Relaxed structures from a DFT study of the reaction MoCl5 → MoCl4* + Cl* (dissociative adsorption) on bare TiN(100)

They can include metastable forms and reference structures, such as a clean host or a free molecule. Learned potentials proposed many of the starting structures, and made any amorphous part.

A slab (Cl5MoN52Ti52, net moment 1.2 μB), relaxed in r2SCAN+rVV10 with the first 52 atoms held:
110
Lattice="10.77 0 0 0 10.77 0 0 0 22.5" pbc="T T F"
N 0 0 6
Ti 2.071 0.414 6
N 4.142 0.828 6
Ti 6.213 1.243 6
N 8.285 1.657 6
Ti 10.356 2.071 6
N 1.657 2.485 6
Ti 3.728 2.9 6
N 5.799 3.314 6
Ti 7.87 3.728 6
N 9.941 4.142 6
Ti 1.243 4.557 6
N 3.314 4.971 6
Ti 5.385 5.385 6
N 7.456 5.799 6
Ti 9.527 6.213 6
N 0.828 6.628 6
Ti 2.9 7.042 6
N 4.971 7.456 6
Ti 7.042 7.87 6
N 9.113 8.285 6
Ti 0.414 8.699 6
N 2.485 9.113 6
Ti 4.557 9.527 6
N 6.628 9.941 6
Ti 8.699 10.356 6
Ti 0 0 8.112
N 2.071 0.414 8.112
Ti 4.142 0.828 8.112
N 6.213 1.243 8.112
Ti 8.285 1.657 8.112
N 10.356 2.071 8.112
Ti 1.657 2.485 8.112
N 3.728 2.9 8.112
Ti 5.799 3.314 8.112
N 7.87 3.728 8.112
Ti 9.941 4.142 8.112
N 1.243 4.557 8.112
Ti 3.314 4.971 8.112
N 5.385 5.385 8.112
Ti 7.456 5.799 8.112
N 9.527 6.213 8.112
Ti 0.828 6.628 8.112
N 2.9 7.042 8.112
Ti 4.971 7.456 8.112
N 7.042 7.87 8.112
Ti 9.113 8.285 8.112
N 0.414 8.699 8.112
Ti 2.485 9.113 8.112
N 4.557 9.527 8.112
Ti 6.628 9.941 8.112
N 8.699 10.356 8.112
N 10.769 0.004 10.241
Ti 2.069 0.433 10.215
N 4.139 0.832 10.239
Ti 6.206 1.239 10.224
N 8.288 1.66 10.239
Ti 10.374 2.105 10.224
Ti 3.694 2.918 10.224
N 5.796 3.312 10.241
Ti 7.889 3.731 10.215
Ti 5.366 5.383 10.215
N 7.459 5.801 10.241
Ti 9.561 6.195 10.224
Ti 2.881 7.008 10.224
N 4.967 7.453 10.239
Ti 7.049 7.874 10.224
N 9.116 8.281 10.239
Ti 0.417 8.681 10.215
N 2.487 9.11 10.241
Ti 4.56 9.52 10.224
N 6.628 9.942 10.235
Ti 8.696 10.363 10.224
N 1.654 2.492 10.273
N 9.948 4.145 10.273
N 3.307 4.968 10.274
N 0.832 6.621 10.274
Ti 1.243 4.556 10.378
Ti 4.153 0.82 12.232
Ti 8.275 1.646 12.232
Ti 5.804 3.306 12.227
Ti 7.451 5.807 12.227
Ti 4.979 7.467 12.232
Ti 9.102 8.294 12.232
Ti 2.493 9.118 12.227
Ti 6.628 9.942 12.237
Ti 10.763 10.765 12.227
N 2.077 0.383 12.318
N 10.342 2.052 12.326
N 3.747 2.886 12.326
N 7.839 3.722 12.318
N 5.416 5.391 12.317
N 9.508 6.228 12.326
N 2.914 7.062 12.326
N 0.408 8.73 12.317
N 6.212 1.241 12.382
Ti 1.665 2.442 12.413
Ti 9.897 4.135 12.412
N 1.242 4.556 12.448
Ti 3.358 4.979 12.414
Ti 0.821 6.672 12.415
N 7.043 7.872 12.382
N 4.558 9.526 12.382
N 8.698 10.357 12.382
Mo 1.245 4.562 14.678
Cl 1.725 2.168 14.818
Cl 9.621 4.082 14.819
Cl 3.639 5.039 14.819
Cl 0.766 6.956 14.82
Cl 1.246 4.559 17.02

A slab (Cl5MoN52Ti52, net moment 1.1 μB), relaxed in r2SCAN+rVV10 with the first 52 atoms held:
110
Lattice="10.77 0 0 0 10.77 0 0 0 22.5" pbc="T T F"
N 0 0 6
Ti 2.071 0.414 6
N 4.142 0.828 6
Ti 6.214 1.243 6
N 8.285 1.657 6
Ti 10.356 2.071 6
N 1.657 2.485 6
Ti 3.728 2.9 6
N 5.799 3.314 6
Ti 7.87 3.728 6
N 9.942 4.142 6
Ti 1.243 4.557 6
N 3.314 4.971 6
Ti 5.385 5.385 6
N 7.456 5.799 6
Ti 9.527 6.214 6
N 0.828 6.628 6
Ti 2.9 7.042 6
N 4.971 7.456 6
Ti 7.042 7.87 6
N 9.113 8.285 6
Ti 0.414 8.699 6
N 2.485 9.113 6
Ti 4.557 9.527 6
N 6.628 9.942 6
Ti 8.699 10.356 6
Ti 0 0 8.112
N 2.071 0.414 8.112
Ti 4.142 0.828 8.112
N 6.214 1.243 8.112
Ti 8.285 1.657 8.112
N 10.356 2.071 8.112
Ti 1.657 2.485 8.112
N 3.728 2.9 8.112
Ti 5.799 3.314 8.112
N 7.87 3.728 8.112
Ti 9.942 4.142 8.112
N 1.243 4.557 8.112
Ti 3.314 4.971 8.112
N 5.385 5.385 8.112
Ti 7.456 5.799 8.112
N 9.527 6.214 8.112
Ti 0.828 6.628 8.112
N 2.9 7.042 8.112
Ti 4.971 7.456 8.112
N 7.042 7.87 8.112
Ti 9.113 8.285 8.112
N 0.414 8.699 8.112
Ti 2.485 9.113 8.112
N 4.557 9.527 8.112
Ti 6.628 9.942 8.112
N 8.699 10.356 8.112
N 0 0 10.235
Ti 2.068 0.421 10.224
N 4.141 0.832 10.24
Ti 6.211 1.261 10.214
N 8.282 1.66 10.239
Ti 10.349 2.068 10.224
N 1.66 2.488 10.238
Ti 3.746 2.934 10.223
Ti 7.836 3.746 10.223
N 9.938 4.141 10.24
Ti 1.261 4.559 10.215
Ti 9.509 6.211 10.215
N 0.832 6.629 10.24
Ti 2.934 7.024 10.224
Ti 7.024 7.836 10.224
N 9.11 8.282 10.239
Ti 0.421 8.702 10.224
N 2.488 9.11 10.238
Ti 4.559 9.509 10.215
N 6.629 9.938 10.24
Ti 8.702 10.349 10.224
N 5.796 3.32 10.274
N 3.32 4.974 10.273
N 7.45 5.796 10.273
N 4.974 7.45 10.274
Ti 5.385 5.385 10.378
Ti 0 0 12.236
Ti 4.135 0.824 12.226
Ti 8.295 1.648 12.232
Ti 1.648 2.475 12.231
Ti 9.946 4.135 12.226
Ti 0.824 6.636 12.226
Ti 9.122 8.295 12.232
Ti 2.475 9.122 12.231
Ti 6.636 9.946 12.227
N 6.22 1.212 12.317
N 3.714 2.88 12.326
N 7.89 3.714 12.326
N 1.212 4.55 12.317
N 9.559 6.22 12.317
N 2.88 7.056 12.326
N 7.056 7.89 12.326
N 4.55 9.558 12.316
N 2.07 0.415 12.382
N 10.355 2.07 12.382
Ti 5.807 3.27 12.414
Ti 3.27 4.962 12.413
N 5.385 5.385 12.449
Ti 7.501 5.807 12.414
Ti 4.963 7.5 12.415
N 0.415 8.7 12.382
N 8.7 10.355 12.382
Mo 5.386 5.39 14.677
Cl 5.865 2.995 14.819
Cl 2.992 4.909 14.819
Cl 7.781 5.867 14.819
Cl 4.905 7.784 14.82
Cl 5.385 5.389 17.019

A slab (Cl5MoN52Ti52, net moment 0.9 μB), relaxed in r2SCAN+rVV10 with the first 52 atoms held:
110
Lattice="10.77 0 0 0 10.77 0 0 0 22.5" pbc="T T F"
N 0 0 6
Ti 2.071 0.414 6
N 4.142 0.828 6
Ti 6.213 1.243 6
N 8.285 1.657 6
Ti 10.356 2.071 6
N 1.657 2.485 6
Ti 3.728 2.9 6
N 5.799 3.314 6
Ti 7.87 3.728 6
N 9.941 4.142 6
Ti 1.243 4.557 6
N 3.314 4.971 6
Ti 5.385 5.385 6
N 7.456 5.799 6
Ti 9.527 6.213 6
N 0.828 6.628 6
Ti 2.9 7.042 6
N 4.971 7.456 6
Ti 7.042 7.87 6
N 9.113 8.285 6
Ti 0.414 8.699 6
N 2.485 9.113 6
Ti 4.557 9.527 6
N 6.628 9.941 6
Ti 8.699 10.356 6
Ti 0 0 8.112
N 2.071 0.414 8.112
Ti 4.142 0.828 8.112
N 6.213 1.243 8.112
Ti 8.285 1.657 8.112
N 10.356 2.071 8.112
Ti 1.657 2.485 8.112
N 3.728 2.9 8.112
Ti 5.799 3.314 8.112
N 7.87 3.728 8.112
Ti 9.941 4.142 8.112
N 1.243 4.557 8.112
Ti 3.314 4.971 8.112
N 5.385 5.385 8.112
Ti 7.456 5.799 8.112
N 9.527 6.213 8.112
Ti 0.828 6.628 8.112
N 2.9 7.042 8.112
Ti 4.971 7.456 8.112
N 7.042 7.87 8.112
Ti 9.113 8.285 8.112
N 0.414 8.699 8.112
Ti 2.485 9.113 8.112
N 4.557 9.527 8.112
Ti 6.628 9.941 8.112
N 8.699 10.356 8.112
N 10.768 0 10.237
Ti 2.063 0.408 10.223
N 4.144 0.829 10.238
Ti 6.229 1.276 10.223
Ti 10.321 2.096 10.222
N 1.652 2.489 10.242
Ti 3.741 2.901 10.215
Ti 1.222 4.581 10.223
N 3.315 4.971 10.24
Ti 5.412 5.366 10.227
Ti 9.536 6.183 10.239
Ti 2.883 7.04 10.211
N 4.97 7.452 10.238
Ti 7.051 7.849 10.214
N 9.116 8.28 10.241
Ti 0.422 8.666 10.21
N 2.485 9.112 10.235
Ti 4.553 9.531 10.225
N 6.626 9.943 10.238
Ti 8.696 10.372 10.214
N 8.28 1.662 10.274
N 5.801 3.316 10.275
N 9.939 4.141 10.275
N 7.463 5.796 10.274
N 0.827 6.626 10.268
Ti 7.866 3.726 10.361
Ti 4.128 0.81 12.23
Ti 1.666 2.466 12.225
Ti 3.298 4.981 12.229
Ti 4.962 7.47 12.225
Ti 9.129 8.286 12.229
Ti 2.484 9.112 12.238
Ti 6.62 9.925 12.224
Ti 0.009 10.767 12.222
N 6.192 1.217 12.317
N 10.369 2.048 12.322
N 3.691 2.89 12.318
N 1.269 4.559 12.332
N 5.364 5.396 12.333
N 9.54 6.228 12.335
N 2.923 7.048 12.306
N 7.037 7.895 12.337
N 0.41 8.72 12.312
N 8.708 10.32 12.315
N 2.066 0.412 12.384
Ti 8.28 1.602 12.432
Ti 5.745 3.3 12.431
N 7.873 3.734 12.369
Ti 10.018 4.158 12.402
Ti 7.431 5.87 12.395
N 4.554 9.525 12.382
Ti 0.848 6.662 12.48
Mo 7.797 3.596 14.396
Cl 10.129 4.009 14.848
Cl 1.031 6.914 14.777
Cl 8.24 1.279 14.869
Cl 5.47 3.199 14.873
Cl 7.397 5.961 14.85

A slab (Cl5MoN52Ti52, net moment 0.9 μB), relaxed in r2SCAN+rVV10 with the first 52 atoms held:
110
Lattice="10.77 0 0 0 10.77 0 0 0 22.5" pbc="T T F"
N 0 0 6
Ti 2.071 0.414 6
N 4.142 0.828 6
Ti 6.213 1.243 6
N 8.285 1.657 6
Ti 10.356 2.071 6
N 1.657 2.485 6
Ti 3.728 2.9 6
N 5.799 3.314 6
Ti 7.87 3.728 6
N 9.941 4.142 6
Ti 1.243 4.557 6
N 3.314 4.971 6
Ti 5.385 5.385 6
N 7.456 5.799 6
Ti 9.527 6.213 6
N 0.828 6.628 6
Ti 2.9 7.042 6
N 4.971 7.456 6
Ti 7.042 7.87 6
N 9.113 8.285 6
Ti 0.414 8.699 6
N 2.485 9.113 6
Ti 4.557 9.527 6
N 6.628 9.941 6
Ti 8.699 10.356 6
Ti 0 0 8.112
N 2.071 0.414 8.112
Ti 4.142 0.828 8.112
N 6.213 1.243 8.112
Ti 8.285 1.657 8.112
N 10.356 2.071 8.112
Ti 1.657 2.485 8.112
N 3.728 2.9 8.112
Ti 5.799 3.314 8.112
N 7.87 3.728 8.112
Ti 9.941 4.142 8.112
N 1.243 4.557 8.112
Ti 3.314 4.971 8.112
N 5.385 5.385 8.112
Ti 7.456 5.799 8.112
N 9.527 6.213 8.112
Ti 0.828 6.628 8.112
N 2.9 7.042 8.112
Ti 4.971 7.456 8.112
N 7.042 7.87 8.112
Ti 9.113 8.285 8.112
N 0.414 8.699 8.112
Ti 2.485 9.113 8.112
N 4.557 9.527 8.112
Ti 6.628 9.941 8.112
N 8.699 10.356 8.112
N 0.001 0.001 10.238
Ti 2.104 0.396 10.227
Ti 6.19 1.239 10.241
N 8.28 1.654 10.24
Ti 10.357 2.076 10.223
N 1.664 2.482 10.241
Ti 3.757 2.889 10.219
Ti 7.847 3.715 10.21
N 9.938 4.141 10.234
Ti 1.247 4.559 10.222
N 3.313 4.973 10.241
Ti 5.386 5.377 10.215
N 7.454 5.801 10.238
Ti 9.52 6.207 10.223
N 0.833 6.627 10.237
Ti 2.922 7.074 10.222
Ti 7.004 7.882 10.222
N 9.109 8.282 10.239
Ti 0.432 8.7 10.212
Ti 8.676 10.353 10.217
N 4.144 0.827 10.275
N 5.8 3.311 10.266
N 4.969 7.458 10.271
N 2.49 9.115 10.275
N 6.622 9.944 10.274
Ti 4.554 9.526 10.357
Ti 10.755 0.006 12.223
Ti 8.289 1.675 12.235
Ti 1.632 2.493 12.23
Ti 9.95 4.145 12.228
Ti 3.31 4.952 12.23
Ti 7.467 5.789 12.233
Ti 0.816 6.609 12.228
Ti 9.121 8.268 12.225
N 2.042 0.419 12.322
N 6.224 1.26 12.332
N 3.72 2.922 12.331
N 7.896 3.731 12.312
N 5.388 5.371 12.268
N 2.882 7.016 12.314
N 7.057 7.856 12.329
N 0.377 8.689 12.314
N 8.723 10.359 12.338
Ti 4.129 0.904 12.399
N 10.356 2.073 12.382
N 1.241 4.555 12.381
N 9.527 6.209 12.384
Ti 4.969 7.412 12.431
Ti 2.436 9.093 12.436
N 4.561 9.537 12.366
Ti 6.707 9.942 12.391
Ti 5.823 3.343 12.488
Mo 4.453 9.399 14.395
Cl 3.94 0.944 14.847
Cl 5.987 3.591 14.776
Cl 6.794 9.945 14.848
Cl 4.983 7.103 14.857
Cl 2.145 8.919 14.871

A slab (Cl5MoN52Ti52, net moment 0.9 μB), relaxed in r2SCAN+rVV10 with the first 52 atoms held:
110
Lattice="10.77 0 0 0 10.77 0 0 0 22.5" pbc="T T F"
N 0 0 6
Ti 2.071 0.414 6
N 4.142 0.828 6
Ti 6.214 1.243 6
N 8.285 1.657 6
Ti 10.356 2.071 6
N 1.657 2.485 6
Ti 3.728 2.9 6
N 5.799 3.314 6
Ti 7.87 3.728 6
N 9.942 4.142 6
Ti 1.243 4.557 6
N 3.314 4.971 6
Ti 5.385 5.385 6
N 7.456 5.799 6
Ti 9.527 6.214 6
N 0.828 6.628 6
Ti 2.9 7.042 6
N 4.971 7.456 6
Ti 7.042 7.87 6
N 9.113 8.285 6
Ti 0.414 8.699 6
N 2.485 9.113 6
Ti 4.557 9.527 6
N 6.628 9.942 6
Ti 8.699 10.356 6
Ti 0 0 8.112
N 2.071 0.414 8.112
Ti 4.142 0.828 8.112
N 6.214 1.243 8.112
Ti 8.285 1.657 8.112
N 10.356 2.071 8.112
Ti 1.657 2.485 8.112
N 3.728 2.9 8.112
Ti 5.799 3.314 8.112
N 7.87 3.728 8.112
Ti 9.942 4.142 8.112
N 1.243 4.557 8.112
Ti 3.314 4.971 8.112
N 5.385 5.385 8.112
Ti 7.456 5.799 8.112
N 9.527 6.214 8.112
Ti 0.828 6.628 8.112
N 2.9 7.042 8.112
Ti 4.971 7.456 8.112
N 7.042 7.87 8.112
Ti 9.113 8.285 8.112
N 0.414 8.699 8.112
Ti 2.485 9.113 8.112
N 4.557 9.527 8.112
Ti 6.628 9.942 8.112
N 8.699 10.356 8.112
N 0.004 0.002 10.234
Ti 2.095 0.426 10.21
Ti 6.184 1.254 10.219
N 8.277 1.66 10.241
Ti 10.354 2.068 10.223
N 1.662 2.488 10.24
Ti 3.752 2.904 10.241
Ti 7.838 3.745 10.226
N 9.941 4.141 10.238
Ti 1.264 4.559 10.217
Ti 9.509 6.213 10.212
N 0.832 6.631 10.24
Ti 2.938 7.03 10.221
Ti 7.02 7.838 10.222
N 9.109 8.286 10.237
Ti 0.421 8.706 10.223
N 2.487 9.111 10.238
Ti 4.555 9.535 10.216
N 6.628 9.94 10.241
Ti 8.694 10.353 10.222
N 4.141 0.831 10.265
N 5.798 3.315 10.275
N 3.319 4.968 10.274
N 7.452 5.797 10.274
N 4.973 7.454 10.271
Ti 5.387 5.387 10.357
Ti 8.31 1.649 12.231
Ti 1.653 2.468 12.235
Ti 9.956 4.136 12.223
Ti 0.82 6.644 12.225
Ti 9.126 8.304 12.228
Ti 2.474 9.123 12.233
Ti 6.631 9.961 12.229
Ti 10.762 10.768 12.228
N 2.046 0.411 12.312
N 6.222 1.22 12.331
N 3.717 2.882 12.332
N 7.9 3.723 12.323
N 1.219 4.554 12.338
N 9.565 6.224 12.314
N 2.884 7.057 12.328
N 7.059 7.897 12.313
N 4.553 9.541 12.268
N 10.356 2.069 12.383
Ti 5.812 3.236 12.399
Ti 3.237 4.972 12.393
N 5.382 5.374 12.365
Ti 7.506 5.819 12.434
Ti 4.973 7.499 12.432
N 0.415 8.704 12.384
N 8.7 10.357 12.381
Ti 4.117 0.799 12.489
Mo 5.482 5.513 14.394
Cl 3.954 0.552 14.777
Cl 6 3.198 14.847
Cl 3.143 4.967 14.849
Cl 7.79 5.994 14.87
Cl 4.954 7.809 14.857
